Relaxed surfaces of As4Mn4Li2RbK (Cm)

Miller indices refer to the conventional cell with roughly a = 16.0 Å, b = 4.2 Å, c = 8.8 Å, beta = 113.4°. A slab's termination, or an adsorbate's site, needn't be the most stable one. Unless it was free, the lattice is the bulk crystal's, which may come from another functional.

A (20-1) slab (16 As, 4 K, 8 Li, 16 Mn and 4 Rb atoms), relaxed in r2SCAN with the first 20 atoms held:
48
Lattice="4.2076 0 0 0 18.4526 0 0 0 29.8911" pbc="T T F"
Rb 0 5.277 12.821
As 2.104 8.131 12.783
Rb 2.104 14.503 12.821
As 0 17.357 12.783
As 2.104 2.443 13.126
As 0 11.669 13.126
Mn 0 9.191 13.53
Mn 2.104 18.418 13.53
Li 0 1.719 14.68
Li 2.104 10.945 14.68
Li 2.104 7.532 15.211
Li 0 16.758 15.211
Mn 2.104 0.033 16.365
Mn 0 9.259 16.365
As 0 6.758 16.756
As 2.104 15.984 16.756
As 0 1.108 17.099
As 2.104 10.334 17.099
K 2.104 3.947 17.209
K 0 13.173 17.209
Li 2.104 2.395 8.069
Li 0 11.622 8.069
Mn 0 4.064 9.275
Mn 2.104 13.29 9.275
As 0 1.556 9.476
As 2.104 10.783 9.476
As 2.104 5.159 9.702
As 0 14.386 9.702
K 0 7.943 9.917
K 2.104 17.169 9.917
Mn 2.104 2.736 10.595
Mn 0 11.963 10.595
Mn 0 1.331 12.035
Mn 2.104 10.557 12.035
Mn 2.104 7.892 17.849
Mn 0 17.119 17.849
Mn 0 6.495 19.282
Mn 2.104 15.721 19.282
Rb 2.104 1.268 20.1
Rb 0 10.494 20.1
As 0 4.084 20.186
As 2.104 13.31 20.186
As 2.104 7.647 20.417
As 0 16.873 20.417
Mn 2.104 5.164 20.608
Mn 0 14.39 20.608
Li 0 6.748 21.813
Li 2.104 15.974 21.813

A (110) slab (24 As, 6 K, 12 Li, 24 Mn and 6 Rb atoms), relaxed in r2SCAN with the first 28 atoms held:
72
Lattice="8.5595 0 0 1.1285 16.2587 0 0 0 27.6213" pbc="T T F"
Mn 6.85 0.514 11.569
Mn 3.134 8.643 11.569
Mn 5.507 7.152 12.001
Mn 1.792 15.281 12.001
Rb 8.084 4.221 12.317
Rb 4.369 12.35 12.317
As 2.168 0.966 12.612
As 7.012 9.095 12.612
Mn 0.718 7.985 13.061
Mn 5.562 16.114 13.061
Li 2.77 6.326 13.391
Li 7.614 14.455 13.391
As 6.197 1.562 13.71
As 2.481 9.692 13.71
As 5.109 5.626 13.906
As 1.393 13.755 13.906
Li 8.537 0.848 14.224
Li 4.822 8.977 14.224
Mn 6.881 7.348 14.56
Mn 3.166 15.477 14.56
As 0.595 6.255 15.013
As 5.439 14.385 15.013
K 3.354 2.905 15.326
K 8.198 11.034 15.326
Mn 5.816 0.041 15.62
Mn 2.1 8.171 15.62
Mn 4.473 6.679 16.052
Mn 9.317 14.809 16.052
Rb 8.676 4.529 8.12
Rb 4.961 12.658 8.12
Mn 1.035 0.073 8.568
Mn 5.879 8.203 8.568
As 3.024 1.535 8.708
As 7.868 9.664 8.708
Mn 5.227 0.598 9.24
Mn 1.512 8.727 9.24
As 7.563 1.449 9.358
As 3.848 9.579 9.358
Li 3.703 6.819 9.568
Li 8.547 14.949 9.568
As 6.074 6.039 9.842
As 2.358 14.169 9.842
Li 1.218 1.855 10.523
Mn 7.814 7.797 10.477
Li 6.062 9.985 10.523
Mn 4.099 15.926 10.477
As 1.536 6.728 10.929
As 6.38 14.857 10.929
K 4.391 3.473 11.213
K 9.235 11.603 11.213
Rb 7.008 3.709 16.418
Rb 3.292 11.838 16.418
As 1.234 0.494 16.688
As 6.078 8.623 16.688
Li 1.562 5.36 17.101
Li 6.406 13.489 17.101
Mn 8.355 7.538 17.157
Mn 4.639 15.668 17.157
As 5.252 1.147 17.787
As 1.536 9.276 17.787
Li 7.628 0.375 18.06
Li 3.912 8.504 18.06
As 3.774 5.739 18.269
As 8.618 13.868 18.269
Mn 6.103 6.624 18.395
Mn 2.388 14.754 18.395
As 8.309 5.703 18.951
As 4.593 13.833 18.951
Mn 1.746 7.126 19.079
Mn 6.59 15.255 19.079
K 2.784 2.688 19.336
K 7.628 10.818 19.336

A (11-2) slab (32 As, 8 K, 16 Li, 32 Mn and 8 Rb atoms), relaxed in r2SCAN with the first 48 atoms held:
96
Lattice="8.5595 0 0 -3.0081 21.6567 0 0 0 26.634" pbc="T T F"
Li 6.486 1.52 10.991
Mn 2.037 3.072 11.002
Li 0.702 12.348 10.991
Mn 4.813 13.9 11.002
Mn 5.816 4.412 11.09
Mn 0.032 15.24 11.09
As 1.134 5.491 11.444
As 3.909 16.32 11.444
As 5.162 6.709 11.726
As -0.621 17.537 11.726
K 2.319 8.809 11.793
K 5.095 19.637 11.793
As 0.265 1.441 11.857
Rb 6.016 10.148 11.853
As 3.041 12.269 11.857
Rb 0.232 20.976 11.853
As 4.311 2.686 12.12
As -1.473 13.515 12.12
Mn -0.371 3.745 12.492
Mn 2.405 14.574 12.492
Mn 3.4 5.091 12.572
Li 7.503 6.619 12.601
Mn 6.175 15.919 12.572
Li 1.719 17.448 12.601
Li 5.451 4.237 14.033
Mn 1.003 5.789 14.043
Li -0.332 15.065 14.033
Mn 3.779 16.618 14.043
Mn 4.782 7.129 14.131
Mn -1.002 17.958 14.131
As 0.1 8.209 14.485
As 2.875 19.037 14.485
K 7.069 0.698 14.835
As 4.128 9.426 14.767
K 1.285 11.526 14.835
As -1.656 20.255 14.767
Rb 2.206 2.037 14.895
As 7.79 4.158 14.898
Rb 4.982 12.866 14.895
As 2.006 14.987 14.898
As 3.276 5.404 15.161
As 6.052 16.232 15.161
Mn 7.155 6.463 15.533
Mn 1.371 17.291 15.533
Mn 2.365 7.808 15.613
Li 6.469 9.337 15.643
Mn 5.141 18.637 15.613
Li 0.685 20.165 15.643
Li 1.745 9.905 8.029
Li 4.521 20.734 8.029
Mn 2.994 0.422 8.145
Mn 5.77 11.25 8.145
Mn 6.942 1.901 8.224
Mn 1.158 12.729 8.224
As 2.126 2.767 8.465
As 4.901 13.595 8.465
As 6.191 4.167 8.631
As 0.408 14.996 8.631
As 4.073 9.552 8.691
As -1.711 20.38 8.691
K 3.329 5.992 8.82
Rb 6.948 7.565 8.765
K 6.105 16.821 8.82
Rb 1.164 18.393 8.765
As 5.416 0.096 8.903
As -0.367 10.924 8.903
Mn 0.642 0.974 9.458
Mn 4.438 2.478 9.478
Li 0.018 4.021 9.495
Mn 3.418 11.803 9.458
Mn -1.345 13.306 9.478
Li 2.794 14.849 9.495
Li 4.38 6.865 17.12
Mn -0.036 8.406 17.126
Li -1.404 17.694 17.12
Mn 2.74 19.235 17.126
Mn 3.749 9.891 17.174
Mn -2.035 20.719 17.174
K 6.15 3.287 17.717
As -1.014 10.816 17.681
K 0.366 14.115 17.717
As 1.762 21.644 17.681
As 0.313 1.304 17.967
Rb 1.143 4.838 18.017
As 6.755 6.711 17.988
As 3.089 12.132 17.967
Rb 3.919 15.666 18.017
As 0.971 17.539 17.988
As 2.261 8.121 18.156
As 5.037 18.949 18.156
Mn 6.036 8.992 18.381
Mn 0.252 19.82 18.381
Mn 1.381 10.454 18.488
Mn 4.156 21.283 18.488
Li 2.654 0.967 18.611
Li 5.43 11.795 18.611
